Relaxed point defects in CuGe2N3 (Cmc21)

Each is one defect in a periodic cell, named by the atoms that it adds and removes. Nearby atoms may have rearranged, and its site needn't be the most stable one. Unless it was free, the lattice is the bulk crystal's, which may come from another functional.

One interstitial Ge atom (Cu12Ge25N36, charge +4), loosely relaxed in r2SCAN+rVV10:
73
Lattice="9.4778 0 0 0 0 -10.298 4.7389 8.2038 -5.149" pbc="T T T"
N 6.466 7.361 -13.579
N 12.49 7.362 -13.582
N 9.48 7.188 -13.479
Ge 7.942 6.441 -12.888
Ge 11.019 6.438 -12.89
Cu 4.741 6.345 -12.818
N 3.042 3.539 -11.06
N 6.432 3.54 -11.059
N 7.745 6.381 -11.02
N 11.212 6.38 -11.022
N 4.736 1.052 -10.903
N 4.739 6.542 -10.839
Ge 7.748 4.642 -10.425
Ge 11.204 4.641 -10.428
Ge 3.192 1.812 -10.314
Ge 6.282 1.81 -10.316
Cu 9.475 1.885 -10.303
N 9.476 3.916 -10.261
Cu 4.733 4.612 -10.302
Ge 6.277 7.333 -10.314
Ge 12.679 7.332 -10.318
Cu 9.468 7.497 -9.992
N 7.505 4.745 -8.519
N 11.447 4.741 -8.52
N 3.007 1.901 -8.444
N 6.47 1.9 -8.446
Ge 9.476 4.434 -8.415
N 6.429 7.473 -8.433
N 12.525 7.476 -8.439
N 9.478 1.59 -8.287
N 4.739 4.43 -8.307
N 9.479 6.398 -8.332
Ge 1.61 0.864 -7.741
Cu 4.744 0.885 -7.666
Ge 7.868 0.865 -7.744
Ge 3.244 3.614 -7.732
Ge 6.234 3.613 -7.733
Cu 4.738 6.342 -7.701
Ge 7.749 6.455 -7.683
Ge 11.211 6.453 -7.687
Cu 9.474 2.849 -6.926
N 7.764 0.868 -5.852
N 2.977 3.56 -5.873
N 6.501 3.558 -5.873
N 1.714 0.868 -5.849
N 7.717 6.341 -5.833
N 11.234 6.341 -5.836
N 4.738 1.041 -5.675
N 4.737 6.556 -5.722
N 9.475 3.847 -5.439
Ge 3.179 1.833 -5.155
Ge 6.298 1.831 -5.157
Cu 4.736 4.621 -5.178
Cu 9.475 7.353 -5.191
Ge 7.836 4.624 -5.109
Ge 11.116 4.623 -5.113
Ge 6.262 7.326 -5.141
Ge 12.689 7.327 -5.144
Cu 9.473 1.775 -4.945
N 2.996 1.938 -3.291
N 6.485 1.936 -3.293
N 4.742 4.46 -3.198
N 7.744 4.677 -3.233
N 11.221 4.678 -3.24
N 9.481 1.758 -3.006
Cu 9.487 3.686 -2.788
Cu 4.743 1.068 -2.56
Ge 3.221 3.68 -2.623
Ge 6.263 3.679 -2.623
Ge 1.567 0.981 -2.54
Ge 7.917 0.982 -2.542
N 1.722 0.86 -0.679
N 7.753 0.861 -0.682

One interstitial Ge atom (Cu12Ge25N36, charge +2), loosely relaxed in r2SCAN+rVV10:
73
Lattice="9.4778 0 0 0 0 -10.298 4.7389 8.2038 -5.149" pbc="T T T"
N 6.532 7.331 -13.501
N 12.513 7.362 -13.53
N 9.517 7.131 -13.381
Cu 4.777 6.317 -12.782
Ge 7.983 6.35 -12.814
Ge 11.065 6.365 -12.846
Cu 8.767 2.43 -11.265
N 9.432 4.215 -11.078
N 3.045 3.579 -10.978
N 6.515 3.573 -10.978
N 11.255 6.328 -10.976
N 7.716 6.406 -10.945
N 4.778 1.048 -10.809
N 4.767 6.556 -10.804
Ge 3.26 1.837 -10.251
Ge 11.084 4.602 -10.287
Ge 7.868 4.703 -10.25
Ge 12.683 7.288 -10.276
Ge 6.294 1.83 -10.248
Cu 4.752 4.615 -10.243
Ge 6.284 7.331 -10.2
Cu 9.513 7.362 -10.226
Ge 10.107 2.284 -9.565
N 6.551 1.922 -8.39
N 7.795 4.646 -8.376
N 11.252 4.658 -8.379
N 12.512 7.314 -8.407
N 3.057 1.892 -8.344
N 4.78 4.403 -8.261
N 6.5 7.356 -8.34
N 9.511 7.152 -8.239
N 9.549 1.539 -7.977
Cu 4.781 0.852 -7.657
Ge 3.235 3.659 -7.673
Ge 6.329 3.658 -7.689
Ge 7.968 6.399 -7.662
Ge 11.053 6.387 -7.675
Ge 7.886 0.855 -7.637
Cu 9.531 3.655 -7.646
Cu 4.764 6.309 -7.623
Ge 1.72 0.796 -7.546
N 7.761 0.841 -5.776
N 3.043 3.57 -5.808
N 6.514 3.566 -5.827
N 7.794 6.289 -5.798
N 11.269 6.325 -5.809
N 1.761 0.87 -5.706
N 4.755 1.078 -5.673
N 9.524 3.83 -5.676
N 4.791 6.564 -5.644
Ge 3.231 1.848 -5.067
Ge 6.302 1.837 -5.125
Cu 4.783 4.617 -5.105
Ge 7.949 4.556 -5.124
Ge 11.094 4.582 -5.135
Ge 6.363 7.26 -5.081
Cu 9.525 7.323 -5.073
Ge 12.712 7.3 -5.105
Cu 9.491 1.923 -5.028
N 6.485 1.904 -3.258
N 7.758 4.637 -3.257
N 11.282 4.647 -3.267
N 3.026 1.909 -3.204
N 4.775 4.418 -3.12
N 9.49 1.62 -3.023
Cu 9.555 3.626 -2.818
Ge 7.879 0.833 -2.626
Ge 6.314 3.65 -2.564
Ge 1.605 0.884 -2.509
Cu 4.772 0.876 -2.51
Ge 3.237 3.656 -2.55
N 1.867 0.764 -0.652
N 7.704 0.814 -0.72

One interstitial Ge atom (Cu12Ge25N36, charge +3, atomic moments summing to 0.9 μB), loosely relaxed in r2SCAN+rVV10:
73
Lattice="9.4778 0 0 0 0 -10.298 4.7389 8.2038 -5.149" pbc="T T T"
N 6.476 7.352 -13.585
N 12.481 7.354 -13.587
N 9.48 7.187 -13.486
Ge 7.946 6.438 -12.89
Ge 11.015 6.436 -12.891
Cu 4.74 6.35 -12.82
N 3.038 3.542 -11.062
N 6.437 3.541 -11.061
N 7.745 6.388 -11.027
N 11.211 6.385 -11.027
N 4.737 1.059 -10.903
N 4.74 6.537 -10.839
Ge 11.196 4.648 -10.428
Ge 7.754 4.651 -10.428
Ge 3.191 1.816 -10.312
Ge 6.285 1.815 -10.313
Cu 9.474 1.906 -10.287
N 9.475 3.93 -10.275
Cu 4.733 4.603 -10.298
Ge 6.277 7.331 -10.311
Ge 12.679 7.329 -10.313
Cu 9.473 7.525 -9.995
N 7.461 4.785 -8.556
N 11.488 4.777 -8.554
N 2.999 1.905 -8.444
N 6.48 1.906 -8.445
Ge 9.473 4.416 -8.387
N 9.479 6.423 -8.359
N 6.429 7.483 -8.431
N 12.525 7.483 -8.435
N 9.48 1.531 -8.286
N 4.739 4.424 -8.295
Ge 1.606 0.856 -7.741
Cu 4.746 0.89 -7.679
Ge 7.875 0.857 -7.744
Ge 3.231 3.626 -7.739
Ge 6.248 3.626 -7.74
Cu 4.739 6.35 -7.706
Ge 11.203 6.45 -7.7
Ge 7.756 6.454 -7.697
Cu 9.481 2.836 -6.908
N 1.727 0.856 -5.853
N 7.748 0.853 -5.856
N 2.971 3.567 -5.875
N 6.508 3.564 -5.876
N 7.721 6.329 -5.843
N 11.231 6.329 -5.845
N 4.737 1.062 -5.688
N 4.737 6.556 -5.722
N 9.477 3.798 -5.345
Ge 3.175 1.839 -5.16
Ge 6.301 1.837 -5.163
Cu 4.734 4.617 -5.182
Cu 9.476 7.351 -5.203
Ge 7.864 4.61 -5.109
Ge 11.091 4.61 -5.11
Ge 6.269 7.318 -5.144
Ge 12.683 7.32 -5.148
Cu 9.47 1.704 -4.925
N 2.996 1.942 -3.293
N 6.483 1.939 -3.295
N 4.742 4.46 -3.2
N 7.736 4.68 -3.23
N 11.226 4.681 -3.233
N 9.479 1.774 -2.983
Cu 9.485 3.709 -2.739
Cu 4.741 1.056 -2.566
Ge 3.22 3.683 -2.622
Ge 6.263 3.681 -2.622
Ge 1.563 0.988 -2.537
Ge 7.918 0.988 -2.54
N 1.728 0.856 -0.678
N 7.748 0.857 -0.68

One interstitial Ge atom (Cu12Ge25N36, charge +1, atomic moments summing to 0.8 μB), loosely relaxed in r2SCAN+rVV10:
73
Lattice="9.4778 0 0 0 0 -10.298 4.7389 8.2038 -5.149" pbc="T T T"
N 6.561 7.337 -13.484
N 12.517 7.355 -13.518
N 9.536 7.119 -13.362
Cu 4.793 6.319 -12.781
Ge 8.009 6.335 -12.779
Ge 11.073 6.345 -12.801
Cu 8.636 2.531 -11.329
N 9.431 4.385 -11.222
N 3.082 3.592 -10.984
N 6.502 3.566 -10.982
N 11.277 6.287 -10.94
N 7.7 6.416 -10.919
N 4.739 1.05 -10.785
N 4.775 6.562 -10.799
Ge 11.041 4.508 -10.269
Ge 7.895 4.693 -10.261
Ge 12.682 7.27 -10.267
Ge 6.275 1.813 -10.248
Ge 3.231 1.867 -10.227
Cu 4.76 4.621 -10.238
Ge 6.281 7.348 -10.192
Cu 9.529 7.347 -10.226
Ge 9.972 2.249 -9.685
N 6.571 1.913 -8.39
N 7.802 4.655 -8.381
N 11.258 4.663 -8.354
N 12.52 7.308 -8.401
N 3.095 1.898 -8.326
N 4.79 4.403 -8.254
N 6.502 7.368 -8.328
N 9.519 7.164 -8.228
N 9.59 1.563 -7.985
Cu 4.814 0.847 -7.656
Ge 3.236 3.664 -7.669
Ge 6.342 3.651 -7.701
Cu 9.526 3.651 -7.663
Ge 7.973 6.407 -7.666
Ge 11.058 6.384 -7.669
Ge 1.744 0.822 -7.557
Ge 7.929 0.855 -7.643
Cu 4.772 6.307 -7.611
N 7.774 0.831 -5.781
N 3.052 3.567 -5.801
N 6.523 3.562 -5.837
N 7.785 6.295 -5.8
N 11.256 6.306 -5.799
N 1.772 0.881 -5.708
N 4.765 1.072 -5.665
N 9.522 3.833 -5.682
N 4.787 6.577 -5.63
Ge 3.241 1.844 -5.06
Ge 6.317 1.83 -5.136
Cu 4.789 4.62 -5.118
Ge 7.95 4.562 -5.126
Ge 11.097 4.571 -5.128
Ge 6.362 7.264 -5.059
Cu 9.514 7.324 -5.051
Ge 12.69 7.292 -5.098
Cu 9.499 1.929 -5.03
N 6.482 1.897 -3.27
N 7.754 4.64 -3.266
N 11.302 4.645 -3.267
N 3.022 1.907 -3.197
N 4.786 4.42 -3.133
N 9.483 1.59 -3.031
Cu 9.585 3.574 -2.865
Ge 7.867 0.823 -2.614
Ge 6.319 3.645 -2.572
Ge 1.597 0.891 -2.484
Cu 4.763 0.89 -2.485
Ge 3.253 3.656 -2.547
N 7.602 0.75 -0.753
N 1.838 0.786 -0.618

N in place of one Cu atom (Cu11Ge24N37, charge -2), loosely relaxed in r2SCAN+rVV10:
72
Lattice="9.4778 0 0 0 0 -10.298 4.7389 8.2038 -5.149" pbc="T T T"
N 6.525 7.313 -13.535
N 12.441 7.314 -13.543
N 9.482 7.116 -13.361
Ge 7.955 6.325 -12.768
Ge 11.013 6.33 -12.774
Cu 4.749 6.404 -12.793
N 9.48 4.563 -11.399
N 2.98 3.506 -10.972
N 6.502 3.504 -10.971
N 7.67 6.281 -10.914
N 11.286 6.287 -10.917
N 4.738 1.028 -10.79
N 4.739 6.48 -10.771
Ge 3.166 1.769 -10.25
Ge 6.312 1.766 -10.252
Ge 8.009 4.45 -10.311
Ge 10.953 4.458 -10.316
Ge 6.279 7.274 -10.255
Ge 12.68 7.278 -10.258
Cu 4.732 4.51 -10.235
Cu 9.47 7.301 -10.248
N 9.472 2.763 -9.652
N 9.473 2.356 -8.495
N 2.963 1.86 -8.386
N 6.516 1.856 -8.386
N 7.714 4.667 -8.424
N 11.252 4.669 -8.428
N 6.47 7.366 -8.374
N 12.489 7.368 -8.378
N 4.742 4.38 -8.228
N 9.48 7.167 -8.232
Ge 1.376 0.876 -7.726
Cu 4.743 0.884 -7.688
Ge 8.107 0.881 -7.729
Ge 3.175 3.601 -7.724
Ge 6.311 3.601 -7.725
Ge 7.921 6.386 -7.706
Ge 11.04 6.386 -7.706
Cu 4.747 6.323 -7.64
Cu 9.497 4.036 -7.485
N 1.744 0.798 -5.829
N 7.739 0.803 -5.828
N 2.991 3.522 -5.838
N 6.486 3.523 -5.84
N 7.741 6.25 -5.83
N 11.215 6.249 -5.829
N 4.74 1.036 -5.673
N 9.477 3.756 -5.569
N 4.741 6.483 -5.638
Cu 9.471 1.767 -5.244
Ge 3.176 1.781 -5.138
Ge 6.303 1.782 -5.139
Cu 4.729 4.53 -5.065
Ge 7.896 4.533 -5.099
Ge 11.06 4.532 -5.098
Ge 6.309 7.236 -5.096
Ge 12.649 7.236 -5.103
Cu 9.471 7.273 -5.05
N 2.994 1.878 -3.256
N 6.489 1.88 -3.257
N 7.67 4.634 -3.265
N 11.284 4.631 -3.261
N 9.481 1.543 -3.187
N 4.741 4.402 -3.057
Ge 1.563 0.883 -2.505
Cu 4.747 0.919 -2.496
Ge 7.92 0.883 -2.509
Ge 3.191 3.613 -2.543
Ge 6.292 3.614 -2.541
Cu 9.479 3.244 -2.398
N 1.805 0.725 -0.675
N 7.673 0.725 -0.679

N in place of one Cu atom (Cu11Ge24N37, charge -4), loosely relaxed in r2SCAN+rVV10:
72
Lattice="9.4778 0 0 0 0 -10.298 4.7389 8.2038 -5.149" pbc="T T T"
N 12.435 7.349 -13.502
N 6.505 7.364 -13.511
N 9.474 7.164 -13.393
Cu 4.737 6.335 -12.816
Ge 7.968 6.342 -12.753
Ge 10.953 6.311 -12.731
N 9.503 4.753 -11.696
N 2.948 3.528 -10.97
N 6.552 3.524 -10.973
N 7.691 6.291 -10.894
N 11.275 6.294 -10.877
N 4.742 1.089 -10.79
N 4.744 6.504 -10.782
Ge 8.146 4.411 -10.365
Ge 10.836 4.41 -10.351
Cu 4.752 4.537 -10.265
Ge 6.29 7.285 -10.259
Ge 12.678 7.292 -10.263
Ge 3.159 1.796 -10.237
Ge 6.326 1.793 -10.239
Cu 9.476 7.288 -10.209
N 9.486 2.981 -9.991
N 9.478 2.179 -8.874
N 2.946 1.858 -8.372
N 6.534 1.854 -8.372
N 7.736 4.635 -8.422
N 11.232 4.634 -8.412
N 6.476 7.343 -8.37
N 12.49 7.347 -8.375
N 4.745 4.363 -8.246
N 9.483 7.126 -8.195
Ge 8.227 0.94 -7.753
Cu 4.741 0.924 -7.689
Ge 1.246 0.954 -7.749
Ge 3.163 3.603 -7.735
Ge 6.329 3.602 -7.74
Ge 7.915 6.334 -7.715
Ge 11.053 6.336 -7.716
Cu 4.746 6.291 -7.628
Cu 9.467 3.411 -7.419
N 1.742 0.809 -5.802
N 7.748 0.816 -5.805
N 3.004 3.524 -5.841
N 6.474 3.526 -5.843
N 7.729 6.265 -5.835
N 11.223 6.263 -5.836
N 4.743 1.035 -5.657
N 9.477 3.819 -5.555
N 4.735 6.529 -5.632
Cu 9.481 1.827 -5.151
Ge 3.17 1.777 -5.138
Ge 6.315 1.778 -5.139
Cu 4.735 4.566 -5.098
Ge 7.875 4.556 -5.111
Ge 11.08 4.553 -5.113
Ge 6.312 7.257 -5.062
Cu 9.477 7.312 -5.082
Ge 12.636 7.253 -5.052
N 2.999 1.878 -3.25
N 7.583 4.7 -3.312
N 11.385 4.697 -3.319
N 6.49 1.876 -3.249
N 9.484 1.501 -3.141
N 4.745 4.355 -3.072
Ge 1.589 0.858 -2.5
Cu 4.748 0.872 -2.495
Ge 7.903 0.857 -2.499
Ge 3.183 3.615 -2.535
Ge 6.305 3.613 -2.535
Cu 9.486 3.22 -2.427
N 1.843 0.72 -0.682
N 7.639 0.715 -0.682

N in place of one Cu atom (Cu11Ge24N37, charge -3, atomic moments summing to 0.8 μB), loosely relaxed in r2SCAN+rVV10:
72
Lattice="9.4778 0 0 0 0 -10.298 4.7389 8.2038 -5.149" pbc="T T T"
N 6.503 7.341 -13.528
N 12.45 7.336 -13.523
N 9.479 7.154 -13.386
Cu 4.744 6.327 -12.813
Ge 7.962 6.349 -12.762
Ge 10.984 6.335 -12.751
N 9.491 4.734 -11.579
N 2.952 3.517 -10.971
N 6.539 3.515 -10.973
N 7.677 6.302 -10.906
N 11.287 6.305 -10.897
N 4.742 1.074 -10.785
N 4.743 6.505 -10.786
Ge 8.086 4.44 -10.349
Ge 10.885 4.44 -10.342
Cu 4.746 4.54 -10.268
Ge 6.282 7.29 -10.257
Ge 12.684 7.295 -10.259
Ge 3.16 1.783 -10.236
Ge 6.325 1.782 -10.235
Cu 9.476 7.294 -10.22
N 9.482 2.98 -9.899
N 9.48 2.142 -8.894
N 2.94 1.849 -8.367
N 6.544 1.846 -8.367
N 7.733 4.639 -8.423
N 11.234 4.637 -8.419
N 6.469 7.347 -8.371
N 12.495 7.35 -8.374
N 4.745 4.357 -8.252
N 9.483 7.128 -8.206
Ge 1.267 0.915 -7.731
Cu 4.743 0.92 -7.687
Ge 8.214 0.91 -7.732
Ge 3.169 3.594 -7.733
Ge 6.321 3.593 -7.735
Ge 7.915 6.347 -7.712
Ge 11.051 6.347 -7.712
Cu 4.747 6.286 -7.638
Cu 9.475 3.534 -7.512
N 1.74 0.814 -5.799
N 7.75 0.821 -5.798
N 3.004 3.525 -5.84
N 6.476 3.527 -5.841
N 7.734 6.256 -5.832
N 11.222 6.255 -5.832
N 4.743 1.035 -5.657
N 9.479 3.804 -5.601
N 4.737 6.518 -5.643
Cu 9.478 1.834 -5.178
Ge 3.174 1.78 -5.135
Ge 6.31 1.781 -5.135
Ge 7.885 4.543 -5.113
Ge 11.073 4.542 -5.113
Cu 4.734 4.561 -5.103
Ge 6.309 7.254 -5.083
Cu 9.475 7.298 -5.078
Ge 12.643 7.252 -5.077
N 7.662 4.653 -3.283
N 11.302 4.651 -3.285
N 2.994 1.879 -3.249
N 6.49 1.877 -3.248
N 9.482 1.554 -3.129
N 4.744 4.36 -3.081
Ge 1.579 0.865 -2.509
Cu 4.748 0.872 -2.492
Ge 7.909 0.863 -2.508
Ge 3.183 3.613 -2.537
Ge 6.303 3.612 -2.537
Cu 9.475 3.299 -2.413
N 1.833 0.724 -0.688
N 7.65 0.722 -0.687

N in place of one Ge atom (Cu12Ge23N37, charge +1), loosely relaxed in r2SCAN+rVV10:
72
Lattice="9.4778 0 0 0 0 -10.298 4.7389 8.2038 -5.149" pbc="T T T"
N 12.498 7.384 -13.567
N 9.476 7.168 -13.492
N 6.469 7.37 -13.544
Ge 7.944 6.405 -12.873
Ge 11.032 6.413 -12.876
Cu 4.737 6.343 -12.826
N 2.684 3.642 -10.97
N 6.665 3.575 -10.961
N 7.795 6.282 -10.989
N 11.134 6.391 -11.048
N 9.811 3.74 -10.908
N 4.7 1.267 -10.821
N 4.73 6.531 -10.844
N 10.965 4.251 -10.544
Ge 6.325 1.873 -10.26
Ge 8.108 4.569 -10.273
Ge 6.307 7.247 -10.289
Ge 12.603 7.249 -10.321
Cu 9.64 7.296 -10.251
Cu 9.461 1.841 -10.234
Ge 3.097 1.893 -10.229
Cu 4.523 4.689 -10.161
N 2.995 1.903 -8.36
N 6.482 1.899 -8.386
N 7.767 4.643 -8.414
N 12.483 7.346 -8.426
N 6.482 7.354 -8.409
N 9.491 7.16 -8.254
N 9.475 1.677 -8.248
N 4.725 4.379 -8.249
N 11.127 4.564 -8.177
Ge 1.551 0.909 -7.685
Ge 7.926 0.904 -7.688
Ge 6.3 3.644 -7.718
Ge 3.146 3.663 -7.661
Cu 9.506 3.651 -7.697
Cu 4.741 6.318 -7.663
Ge 11.047 6.323 -7.73
Ge 7.941 6.387 -7.708
Cu 4.735 0.852 -7.636
N 1.743 0.799 -5.811
N 7.774 0.848 -5.809
N 3.039 3.548 -5.762
N 6.466 3.572 -5.83
N 7.746 6.298 -5.83
N 11.188 6.343 -5.814
N 9.47 3.783 -5.663
N 4.734 6.525 -5.674
N 4.743 1.037 -5.64
Ge 11.044 4.576 -5.168
Cu 9.474 7.487 -5.184
Ge 3.181 1.804 -5.1
Ge 6.31 1.822 -5.127
Cu 9.474 1.878 -5.063
Ge 7.915 4.557 -5.131
Ge 6.294 7.277 -5.124
Ge 12.651 7.299 -5.136
Cu 4.739 4.606 -5.037
N 11.189 4.663 -3.285
N 2.995 1.892 -3.226
N 6.479 1.914 -3.245
N 7.754 4.642 -3.242
N 9.472 1.652 -3.072
N 4.725 4.386 -3.01
Ge 7.899 0.877 -2.569
Cu 9.49 3.594 -2.615
Ge 3.116 3.657 -2.563
Ge 1.561 0.884 -2.547
Ge 6.319 3.647 -2.513
Cu 4.749 0.819 -2.446
N 1.732 0.818 -0.666
N 7.739 0.841 -0.682

N in place of one Ge atom (Cu12Ge23N37, charge -1), loosely relaxed in r2SCAN+rVV10:
72
Lattice="9.4778 0 0 0 0 -10.298 4.7389 8.2038 -5.149" pbc="T T T"
N 12.474 7.332 -13.558
N 6.475 7.371 -13.552
N 9.47 7.114 -13.344
Ge 11.033 6.271 -12.973
Ge 7.896 6.364 -12.852
Cu 4.752 6.316 -12.833
N 11.293 6.079 -11.119
N 3.073 3.526 -11.005
N 6.601 3.499 -11
N 7.627 6.341 -10.978
N 9.628 4.474 -10.932
N 4.774 0.986 -10.768
N 4.683 6.513 -10.835
N 10.274 5.518 -10.389
Ge 6.325 1.775 -10.285
Ge 3.233 1.87 -10.309
Ge 7.866 4.624 -10.258
Ge 12.585 7.201 -10.274
Ge 6.2 7.324 -10.275
Cu 9.815 2.497 -10.21
Cu 4.548 4.589 -10.226
Cu 9.356 7.331 -10.192
N 9.482 1.609 -8.362
N 3.042 1.892 -8.408
N 6.506 1.885 -8.405
N 7.735 4.652 -8.395
N 12.437 7.344 -8.412
N 6.459 7.385 -8.401
N 4.761 4.405 -8.248
N 11.161 4.568 -8.207
N 9.477 7.185 -8.165
Cu 9.527 3.545 -7.834
Ge 1.582 0.926 -7.739
Cu 4.749 0.87 -7.671
Ge 7.937 0.869 -7.726
Ge 6.296 3.622 -7.707
Ge 3.165 3.663 -7.734
Ge 11.011 6.285 -7.696
Cu 4.724 6.351 -7.663
Ge 7.917 6.4 -7.69
N 1.709 0.841 -5.851
N 7.729 0.752 -5.844
N 3.066 3.509 -5.825
N 6.506 3.517 -5.836
N 7.723 6.266 -5.82
N 11.208 6.276 -5.791
N 4.743 1.002 -5.651
N 9.471 3.751 -5.726
N 4.751 6.517 -5.667
Ge 11.063 4.488 -5.206
Ge 3.182 1.794 -5.131
Ge 6.308 1.783 -5.139
Cu 9.441 1.844 -5.073
Ge 7.944 4.526 -5.125
Cu 4.753 4.569 -5.117
Ge 6.299 7.297 -5.129
Cu 9.48 7.263 -5.052
Ge 12.66 7.262 -5.142
N 3.008 1.871 -3.268
N 6.501 1.886 -3.266
N 11.247 4.552 -3.336
N 7.752 4.62 -3.246
N 9.476 1.693 -3.059
N 4.759 4.385 -3.127
Ge 6.304 3.625 -2.562
Ge 1.571 0.915 -2.526
Cu 4.742 0.92 -2.47
Ge 7.918 0.872 -2.54
Ge 3.212 3.608 -2.505
Cu 9.592 3.504 -2.309
N 1.768 0.828 -0.664
N 7.745 0.781 -0.684

N in place of one Ge atom (Cu12Ge23N37, charge -3), loosely relaxed in r2SCAN+rVV10:
72
Lattice="9.4778 0 0 0 0 -10.298 4.7389 8.2038 -5.149" pbc="T T T"
N 6.468 7.345 -13.557
N 12.433 7.374 -13.554
N 9.439 7.098 -13.394
Ge 11.002 6.264 -12.956
Cu 4.695 6.315 -12.838
Ge 7.897 6.34 -12.826
Cu 9.509 3.724 -12.601
N 3.314 3.466 -11.132
N 11.174 6.409 -11.07
N 6.316 3.534 -10.988
N 7.705 6.224 -10.967
N 10.514 4.23 -10.851
N 4.717 0.914 -10.778
N 4.713 6.541 -10.847
Ge 3.196 1.855 -10.363
Ge 7.987 4.338 -10.37
Ge 6.223 1.793 -10.317
N 10.934 5.25 -10.267
Ge 6.288 7.242 -10.29
Ge 12.641 7.308 -10.316
Cu 4.627 4.621 -10.226
Cu 9.394 7.305 -10.241
Cu 9.747 2.709 -9.959
N 2.998 1.886 -8.45
N 6.448 1.906 -8.428
N 7.651 4.653 -8.422
N 6.444 7.378 -8.413
N 12.439 7.375 -8.444
N 9.472 1.598 -8.332
N 4.693 4.419 -8.241
N 9.451 7.119 -8.246
Cu 4.716 0.842 -7.698
Ge 1.565 0.894 -7.743
Ge 7.892 0.913 -7.748
Cu 9.29 3.545 -7.686
Ge 3.163 3.607 -7.685
Ge 6.257 3.651 -7.726
Ge 11.012 6.317 -7.734
Cu 4.698 6.372 -7.679
Ge 7.891 6.352 -7.723
N 11.071 4.509 -7.642
N 1.726 0.796 -5.857
N 7.749 0.847 -5.863
N 3.122 3.453 -5.786
N 6.464 3.535 -5.844
N 7.686 6.252 -5.837
N 11.18 6.389 -5.807
N 4.755 1.013 -5.693
N 4.71 6.585 -5.684
N 9.421 3.718 -5.618
Ge 11.069 4.524 -5.419
Cu 4.762 4.636 -5.182
Ge 3.192 1.745 -5.122
Ge 6.289 1.807 -5.144
Ge 7.903 4.523 -5.102
Cu 9.419 7.215 -5.076
Ge 6.286 7.302 -5.138
Ge 12.621 7.327 -5.129
Cu 9.482 1.809 -5.02
N 11.264 4.602 -3.449
N 2.995 1.845 -3.275
N 6.467 1.89 -3.269
N 4.735 4.418 -3.214
N 7.715 4.596 -3.215
N 9.458 1.754 -3.005
Ge 3.188 3.631 -2.614
Cu 4.737 0.842 -2.493
Ge 1.538 0.914 -2.543
Ge 7.905 0.907 -2.536
Ge 6.215 3.629 -2.548
N 1.759 0.809 -0.695
N 7.688 0.838 -0.69

N in place of one Ge atom (Cu12Ge23N37, charge -5), loosely relaxed in r2SCAN+rVV10:
72
Lattice="9.4778 0 0 0 0 -10.298 4.7389 8.2038 -5.149" pbc="T T T"
N 6.453 7.417 -13.535
N 12.41 7.431 -13.547
N 9.401 7.173 -13.351
Cu 4.682 6.378 -12.785
Ge 7.866 6.365 -12.808
Ge 10.965 6.417 -12.782
Ge 5.987 3.674 -12.592
N 4.299 3.316 -11.332
N 10.088 3.232 -11.213
N 11.345 3.39 -11.144
N 7.69 6.333 -10.959
N 11.122 6.415 -10.984
N 6.865 3.522 -10.913
N 4.695 6.652 -10.804
N 4.775 0.879 -10.61
Ge 3.258 2.015 -10.391
Ge 6.283 1.863 -10.264
Ge 6.292 7.329 -10.28
Ge 12.537 7.285 -10.296
Cu 9.462 1.689 -10.171
Ge 8.425 4.525 -10.25
Cu 9.441 7.247 -10.214
Cu 4.727 4.757 -10.136
N 6.468 1.941 -8.358
N 3.007 1.98 -8.437
N 6.453 7.418 -8.401
N 12.411 7.419 -8.404
N 11.13 4.643 -8.308
N 7.688 4.69 -8.328
N 9.46 1.675 -8.193
N 4.705 4.468 -8.164
N 9.431 7.183 -8.197
Cu 9.453 3.678 -7.846
Ge 1.597 0.969 -7.719
Ge 3.087 3.726 -7.729
Ge 6.275 3.688 -7.694
Ge 10.994 6.34 -7.742
Ge 7.879 6.396 -7.675
Cu 4.692 6.453 -7.688
Cu 4.676 0.933 -7.642
Ge 7.885 0.937 -7.648
N 1.725 0.889 -5.827
N 7.716 0.9 -5.767
N 2.954 3.577 -5.82
N 6.442 3.56 -5.81
N 7.69 6.274 -5.793
N 11.2 6.323 -5.833
N 9.421 3.816 -5.685
N 4.716 6.571 -5.674
N 4.695 1.088 -5.622
Cu 4.709 4.583 -5.184
Ge 3.152 1.879 -5.072
Ge 6.239 1.854 -5.056
Cu 9.46 1.889 -5.089
Ge 7.866 4.546 -5.07
Ge 10.985 4.591 -5.143
Ge 6.283 7.305 -5.108
Ge 12.626 7.294 -5.11
Cu 9.452 7.163 -5.037
N 4.639 4.539 -3.253
N 11.151 4.734 -3.303
N 2.932 1.986 -3.223
N 6.391 1.96 -3.177
N 7.595 4.641 -3.214
N 9.426 1.665 -3.099
Cu 9.262 3.749 -2.602
Ge 1.53 0.951 -2.528
Ge 7.854 0.953 -2.535
Cu 4.689 0.854 -2.359
Ge 3.102 3.787 -2.401
N 1.832 0.762 -0.691
N 7.734 0.816 -0.657
